Relaxed structures: Zn0.4375Cd0.5625Se/Cd0.6875Mg0.3125S0.875Se0.125 on Zn0.5Cd0.5Se(001)

Each layer is strained to the substrate's lattice, and an alloy is one quasirandom cell.

Bulk Zn0.4375Cd0.5625Se, strained in its (001) plane (9 Cd, 16 Se and 7 Zn atoms), relaxed in r2SCAN+rVV10:
32
Lattice="8.317 0 0 0 8.317 0 0 0 11.8775" pbc="T T T"
Zn 0.039 0.039 0.671
Cd 4.116 0.044 0.688
Zn 0.036 4.121 0.68
Cd 4.11 4.107 0.682
Se 6.35 0.003 2.06
Se 6.349 4.16 2.085
Se 1.963 0.114 2.19
Se 1.953 4.036 2.219
Zn 2.011 2.054 3.677
Cd 6.295 2.067 3.687
Cd 2.023 6.248 3.671
Cd 6.307 6.255 3.68
Se 4.036 2.078 5.059
Se 0.118 1.962 5.229
Se 4.164 6.237 5.2
Se 0.008 6.354 5.361
Cd 0.042 4.117 6.732
Cd 4.104 4.11 6.745
Zn 0.039 0.04 6.764
Cd 4.113 0.048 6.754
Se 6.352 0.124 8.172
Se 1.959 0.002 8.301
Se 6.245 4.047 8.272
Se 2.058 4.162 8.403
Zn 2.023 2.057 9.683
Zn 6.316 2.058 9.678
Zn 2.011 6.264 9.692
Cd 6.313 6.27 9.684
Se 4.169 2.062 10.901
Se 4.047 6.245 11.03
Se 0.011 2.079 11.132
Se 0.123 6.24 11.258

Bulk Cd0.6875Mg0.3125S0.875Se0.125, strained in its (001) plane (11 Cd, 5 Mg, 14 S and 2 Se atoms), relaxed in r2SCAN+rVV10:
32
Lattice="8.317 0 0 0 8.317 0 0 0 11.4876" pbc="T T T"
Mg 4.083 4.157 0.597
Cd 4.148 0.015 0.652
Cd 0.07 4.199 0.685
Cd 0.007 8.271 0.732
S 2.16 4.166 2.114
Se 6.167 4.17 2.085
S 6.22 8.311 2.15
S 2.096 8.312 2.17
Cd 6.25 2.05 3.642
Cd 2.075 2.097 3.593
Cd 2.082 6.222 3.613
Cd 6.246 6.273 3.66
S 0.019 2.137 5.098
S 4.145 2.076 5.064
S 0.016 6.192 5.114
S 4.15 6.237 5.082
Cd 0.016 0.013 6.514
Cd 4.147 -0.001 6.511
Mg 0.003 4.158 6.5
Cd 4.141 4.155 6.525
S 6.29 4.099 7.892
S 2.016 4.17 7.938
S 6.231 0.037 7.956
S 2.09 8.307 7.992
Mg 2.141 2.084 9.251
Mg 6.176 2.085 9.296
Mg 2.08 6.235 9.3
Cd 6.229 6.206 9.333
Se 0.014 2.061 10.653
S 4.143 2.131 10.679
S 4.085 6.196 10.722
S 0.066 6.251 10.688

A superlattice of the two layers (32 Cd, 6 Mg, 21 S, 27 Se and 10 Zn atoms), relaxed in r2SCAN:
96
Lattice="8.317 0 0 0 8.317 0 0 0 35.0597" pbc="T T T"
Zn 0.035 0.024 0.677
Cd 4.116 0.025 0.719
Zn 0.026 4.134 0.683
Cd 4.126 4.129 0.763
Se 6.357 0.003 2.076
Se 6.371 4.16 2.13
Se 1.953 0.096 2.196
Se 1.936 4.05 2.234
Zn 2 2.053 3.668
Cd 6.295 2.06 3.705
Cd 2.018 6.247 3.692
Cd 6.312 6.262 3.699
Se 4.025 2.074 5.056
Se 0.121 1.957 5.237
Se 4.163 6.235 5.209
Se 0.006 6.356 5.381
Cd 0.036 4.112 6.733
Cd 4.095 4.103 6.745
Zn 0.036 0.042 6.774
Cd 4.105 0.048 6.752
Se 6.346 0.125 8.167
Se 1.954 0.002 8.3
Se 6.239 4.043 8.269
Se 2.051 4.159 8.405
Zn 2.015 2.054 9.68
Zn 6.315 2.055 9.671
Zn 2.005 6.266 9.686
Cd 6.312 6.27 9.672
Se 4.165 2.042 10.875
Se 4.044 6.256 11.009
Se 0.005 2.071 11.126
Se 0.118 6.245 11.254
Zn 0.035 4.119 12.535
Cd 4.103 4.1 12.497
Zn 0.033 0.039 12.552
Cd 4.118 0.042 12.556
Se 6.341 0.01 13.945
Se 6.328 4.15 13.905
Se 1.973 4.023 14.049
Se 1.971 0.122 14.061
Zn 2.047 2.067 15.538
Cd 6.258 2.094 15.546
Cd 2.064 6.233 15.49
Cd 6.261 6.225 15.512
Se 0.111 2.066 17.025
Se 4.038 2.119 16.989
Se 4.154 6.2 17.088
Se 0.01 6.26 17.115
Cd 4.142 0.03 18.619
Cd 0.074 4.139 18.633
Mg 4.065 4.136 18.57
Cd 0.012 0.032 18.695
Se 6.166 4.136 20.025
S 2.091 0.006 20.137
S 6.225 0.02 20.106
S 2.152 4.158 20.076
Cd 2.076 2.1 21.565
Cd 6.251 2.052 21.624
Cd 2.07 6.223 21.561
Cd 6.258 6.265 21.576
S 4.144 2.079 23.025
S 4.159 6.239 23
S 0.024 2.142 23.065
S 0.009 6.185 23.061
Cd 4.147 8.307 24.445
Cd 0.02 0.008 24.462
Mg 0.014 4.161 24.454
Cd 4.147 4.171 24.456
S 6.292 4.107 25.814
S 6.226 0.045 25.885
S 2.029 4.174 25.868
S 2.099 8.308 25.932
Mg 2.157 2.095 27.173
Mg 6.161 2.099 27.2
Mg 2.098 6.229 27.218
Cd 6.226 6.212 27.25
Se 0.009 2.066 28.529
S 4.15 2.14 28.6
S 4.089 6.186 28.641
S 0.075 6.253 28.569
Cd 4.157 0.011 30.045
Cd 0.067 4.202 30.041
Mg 4.094 4.156 30.009
Cd 0.004 8.275 30.086
S 2.144 4.168 31.478
Se 6.192 4.187 31.473
S 2.083 8.309 31.527
S 6.239 8.293 31.526
Cd 2.038 2.096 32.939
Cd 6.295 2.046 32.991
Cd 2.053 6.223 32.971
Cd 6.289 6.274 33.072
S 4.15 2.088 34.332
S 4.135 6.227 34.403
S 0.026 2.084 34.507
S 0.051 6.234 34.558
